Relaxed structures: Fm-3m HoTe(100) on R-3m BaTiF6(11-20)

8 cells of HoTe(100) on 5 of BaTiF6(11-20), with [011] along [2-201]; the film is strained by +3.0% and −0.4% in the plane and −0.1% along its normal. The learned potential PET-MAD placed the film on the substrate, for up to three pairs of terminations. DFT then relaxed up to 6 Å on each side of the interface, with the rest of the substrate held and the rest of the film rigid, and the same atoms of each slab alone.

The interface (25 Ba, 150 F, 32 Ho, 32 Te and 25 Ti atoms), relaxed in r2SCAN+rVV10:
264
Lattice="-6.2128 6.2508 0 -11.9207 -12.5015 0 0 0 43.2" pbc="T T F"
F -11.312 -10.162 6.913
F -13.876 -8.595 6.905
F -9.007 -8.595 6.905
F -12.656 -3.911 6.913
F -7.786 -3.911 6.913
F -10.35 -2.344 6.905
F -5.481 -2.344 6.905
F -9.13 2.34 6.913
F -4.261 2.34 6.913
F -6.825 3.907 6.905
Ti -10.155 -9.376 8.099
F -15.891 -7.694 8.117
F -11.022 -7.694 8.117
F -15.505 -4.809 8.111
F -10.635 -4.809 8.111
F -5.766 -4.809 8.111
Ti -11.499 -3.126 8.099
Ti -6.63 -3.126 8.099
F -12.365 -1.443 8.117
F -7.496 -1.443 8.117
F -2.627 -1.443 8.117
F -7.11 1.442 8.111
F -2.24 1.442 8.111
Ti -7.973 3.125 8.099
Ti -3.104 3.125 8.099
Ba -18.131 -6.25 8.315
Ba -8.393 -6.25 8.315
Ba -13.262 -6.25 8.315
Ba -9.736 0.001 8.315
Ba -4.867 0.001 8.315
F -11.304 -10.009 9.48
F -13.871 -8.741 9.474
F -9.002 -8.741 9.474
F -12.647 -3.759 9.48
F -7.778 -3.759 9.48
F -10.345 -2.49 9.474
F -5.476 -2.49 9.474
F -9.122 2.492 9.48
F -4.253 2.492 9.48
F -6.819 3.761 9.474
F -16.897 -6.869 10.62
F -12.027 -6.869 10.62
F -7.158 -6.869 10.62
F -14.504 -5.634 10.618
F -9.635 -5.634 10.618
F -8.502 -0.618 10.62
F -3.632 -0.618 10.62
F -10.978 0.617 10.618
F -6.109 0.617 10.618
F -1.24 0.617 10.618
Ba -12.592 -9.376 11.908
F -14.953 -7.97 11.908
F -10.084 -7.97 11.908
Ti -15.699 -6.251 11.908
Ti -10.83 -6.251 11.908
Ti -5.96 -6.251 11.908
F -16.444 -4.532 11.908
F -11.575 -4.532 11.908
F -6.706 -4.532 11.908
Ba -13.936 -3.125 11.908
Ba -9.067 -3.125 11.908
Ba -4.197 -3.125 11.908
F -11.428 -1.719 11.908
F -6.558 -1.719 11.908
F -1.689 -1.719 11.908
Ti -7.304 0 11.908
Ti -2.435 0 11.908
F -8.049 1.719 11.908
F -3.18 1.719 11.908
Ba -5.541 3.125 11.908
F -16.905 -6.869 13.202
F -12.036 -6.869 13.202
F -7.166 -6.869 13.202
F -14.493 -5.633 13.202
F -9.623 -5.633 13.202
F -8.51 -0.618 13.202
F -3.641 -0.618 13.202
F -10.967 0.618 13.202
F -6.098 0.618 13.202
F -1.228 0.618 13.202
F -11.364 -9.994 14.287
F -13.821 -8.758 14.287
F -8.952 -8.758 14.287
F -12.707 -3.744 14.287
F -7.838 -3.744 14.287
F -10.295 -2.507 14.287
F -5.426 -2.507 14.287
F -9.182 2.507 14.287
F -4.313 2.507 14.287
F -6.769 3.744 14.287
Ti -10.158 -9.376 15.581
F -15.773 -7.657 15.581
F -10.903 -7.657 15.581
Ba -13.264 -6.251 15.581
Ba -8.395 -6.251 15.581
F -15.625 -4.844 15.581
F -10.756 -4.844 15.581
F -5.887 -4.844 15.581
Ti -11.501 -3.125 15.581
Ti -6.632 -3.125 15.581
F -12.247 -1.406 15.581
F -7.378 -1.406 15.581
F -2.508 -1.406 15.581
Ba -9.739 0 15.581
Ba -4.869 0 15.581
Ba 0 0 15.581
F -7.23 1.406 15.581
F -2.361 1.406 15.581
Ti -7.976 3.125 15.581
Ti -3.106 3.125 15.581
F -11.364 -9.994 16.875
F -13.821 -8.758 16.875
F -8.952 -8.758 16.875
F -12.707 -3.744 16.875
F -7.838 -3.744 16.875
F -10.295 -2.507 16.875
F -5.426 -2.507 16.875
F -9.182 2.507 16.875
F -4.313 2.507 16.875
F -6.769 3.744 16.875
F -16.905 -6.869 17.96
F -12.036 -6.869 17.96
F -7.166 -6.869 17.96
F -14.493 -5.633 17.96
F -9.623 -5.633 17.96
F -8.51 -0.618 17.96
F -3.641 -0.618 17.96
F -10.967 0.618 17.96
F -6.098 0.618 17.96
F -1.228 0.618 17.96
Ti -15.719 -6.233 19.244
Ba -13.934 -3.137 19.24
Ba -4.178 -3.14 19.225
F -11.389 -1.774 19.247
F -6.519 -1.739 19.17
Ti -12.13 -0.05 19.241
Ti -7.29 -0.038 19.223
Ti -2.46 0.036 19.22
F -3.215 1.753 19.217
Ba -5.557 3.128 19.206
F -10.272 -10.771 19.29
Ba -12.6 -9.345 19.257
F -10.065 -7.986 19.323
Ti -10.819 -6.264 19.266
Ba -9.047 -3.175 19.26
F -1.681 -1.663 19.294
F -8.123 1.646 19.331
F -14.917 -7.924 19.387
F -6.717 -4.605 19.424
F -11.586 -4.55 19.358
F -16.978 -6.877 20.521
F -3.709 -0.601 20.49
F -10.853 0.541 20.507
F -7.07 -7.026 20.6
F -12.038 -6.904 20.596
F -9.586 -5.658 20.586
F -14.552 -5.53 20.601
F -8.42 -0.8 20.568
F -6.165 0.611 20.605
F -1.311 0.761 20.559
F -7.015 3.313 21.428
F -5.536 -2.525 21.486
F -4.35 2.518 21.646
F -11.378 -9.907 21.825
F -10.186 -2.54 21.821
F -8.977 -8.681 22.015
F -13.847 -8.747 22.107
F -12.547 -3.874 22.081
F -7.841 -3.832 22.138
F -9.394 2.472 22.145
Ba -11.973 -12.322 22.718
F -2.392 -1.21 22.686
Ba -13.399 -6.256 22.833
Ba -8.142 -6.346 22.847
Ba -9.566 -0.11 22.762
Ba -4.851 -0.018 22.751
F -5.649 -4.996 22.866
F -15.923 -7.549 22.95
Ti -6.314 -3.212 23.028
Ti -7.941 3.287 23.011
Ti -3.409 3.157 23.117
Ti -10.273 -9.311 23.23
Ti -11.204 -3.246 23.237
F -11.186 -7.688 23.34
F -10.277 -4.856 23.271
F -15.621 -4.736 23.294
F -7.214 -1.527 23.278
F -2.445 1.525 23.262
F -12.07 -1.569 23.384
F -7.414 1.524 23.531
F -6.426 4.069 23.723
F -4.878 -2.46 23.94
F -4.704 2.269 24.216
F -11.528 -10.278 24.627
F -9.858 -2.375 24.6
F -9.154 -8.508 24.726
F -12.223 -4.148 24.747
F -14.625 -8.579 24.804
F -6.813 -4.011 24.792
F -2.498 -2.596 24.8
Te -9.274 1.098 26.472
Te -12.095 -7.65 26.647
Te -15.12 -5.128 26.584
Te -9.171 -5.112 26.609
Te -12.343 -1.364 26.622
Te -6.187 -1.368 26.599
Te -3.028 1.111 26.617
Te -6.171 4.814 26.594
Ho -9.32 -2.013 26.736
Ho -11.907 -10.753 26.781
Ho -6.124 -4.485 26.831
Ho -3.049 -2.038 26.813
Ho -15.102 -8.275 26.907
Ho -9.088 -8.258 26.909
Ho -12.171 -4.492 26.91
Ho -6.105 1.727 26.934
Ho -9.286 1.65 29.476
Ho -6.198 4.28 29.549
Ho -12.007 -8.206 29.596
Ho -15.266 -4.575 29.56
Ho -9.198 -4.575 29.572
Ho -12.166 -1.929 29.575
Ho -6.065 -1.895 29.555
Ho -3.233 1.619 29.579
Te -12.07 -11.257 29.887
Te -15.086 -7.806 29.941
Te -6.115 -4.957 29.899
Te -3.04 -1.56 29.908
Te -9.142 -1.528 29.86
Te -6.254 1.247 29.924
Te -9.008 -7.77 29.952
Te -12.207 -4.992 29.951
Te -12.097 -7.949 32.637
Te -15.203 -4.823 32.637
Te -9.117 -4.823 32.637
Te -12.223 -1.698 32.637
Te -6.136 -1.698 32.637
Te -9.243 1.428 32.637
Te -3.156 1.428 32.637
Te -6.263 4.553 32.637
Ho -12.034 -11.076 33.085
Ho -15.14 -7.95 33.085
Ho -9.054 -7.95 33.085
Ho -12.16 -4.825 33.085
Ho -6.074 -4.825 33.085
Ho -9.18 -1.7 33.085
Ho -3.094 -1.7 33.085
Ho -6.2 1.426 33.085
Ho -12.106 -7.942 35.57
Ho -15.212 -4.816 35.57
Ho -9.126 -4.816 35.57
Ho -12.232 -1.691 35.57
Ho -6.146 -1.691 35.57
Ho -9.252 1.435 35.57
Ho -3.166 1.435 35.57
Ho -6.272 4.56 35.57
Te -12.043 -11.066 36.195
Te -15.149 -7.941 36.195
Te -9.063 -7.941 36.195
Te -12.169 -4.816 36.195
Te -6.082 -4.816 36.195
Te -9.189 -1.69 36.195
Te -3.102 -1.69 36.195
Te -6.209 1.435 36.195

The strained slab of Fm-3m HoTe(100) alone (32 Ho and 32 Te atoms), relaxed in r2SCAN+rVV10:
64
Lattice="-6.2128 6.2508 0 -11.9207 -12.5015 0 0 0 23.04" pbc="T T F"
Te -12.107 -7.958 6.587
Te -15.217 -4.825 6.584
Te -9.13 -4.824 6.585
Te -12.233 -1.709 6.581
Te -6.147 -1.71 6.584
Te -9.256 1.428 6.581
Te -3.17 1.426 6.585
Te -6.274 4.542 6.583
Ho -12.047 -11.087 7.294
Ho -15.152 -7.949 7.293
Ho -9.063 -7.949 7.293
Ho -12.173 -4.832 7.293
Ho -6.086 -4.838 7.293
Ho -9.191 -1.695 7.293
Ho -3.104 -1.698 7.293
Ho -6.214 1.414 7.293
Ho -12.109 -7.95 9.668
Ho -15.212 -4.836 9.665
Ho -9.125 -4.838 9.665
Ho -12.235 -1.697 9.662
Ho -6.15 -1.696 9.665
Ho -9.252 1.41 9.662
Ho -3.166 1.412 9.666
Ho -6.276 4.552 9.665
Te -12.043 -11.076 10.255
Te -15.153 -7.961 10.254
Te -9.065 -7.961 10.255
Te -12.169 -4.824 10.254
Te -6.082 -4.823 10.255
Te -9.192 -1.711 10.255
Te -3.106 -1.712 10.255
Te -6.21 1.427 10.255
Te -12.109 -7.955 12.922
Te -15.215 -4.83 12.922
Te -9.128 -4.83 12.922
Te -12.235 -1.704 12.922
Te -6.148 -1.704 12.922
Te -9.255 1.421 12.922
Te -3.168 1.421 12.922
Te -6.274 4.546 12.922
Ho -12.046 -11.082 13.369
Ho -15.152 -7.957 13.369
Ho -9.066 -7.957 13.369
Ho -12.172 -4.831 13.369
Ho -6.085 -4.831 13.369
Ho -9.192 -1.706 13.369
Ho -3.105 -1.706 13.369
Ho -6.212 1.419 13.369
Ho -12.118 -7.948 15.855
Ho -15.224 -4.823 15.855
Ho -9.137 -4.823 15.855
Ho -12.244 -1.697 15.855
Ho -6.157 -1.697 15.855
Ho -9.264 1.428 15.855
Ho -3.177 1.428 15.855
Ho -6.284 4.553 15.855
Te -12.055 -11.073 16.48
Te -15.161 -7.948 16.48
Te -9.074 -7.948 16.48
Te -12.181 -4.822 16.48
Te -6.094 -4.822 16.48
Te -9.2 -1.697 16.48
Te -3.114 -1.697 16.48
Te -6.22 1.429 16.48
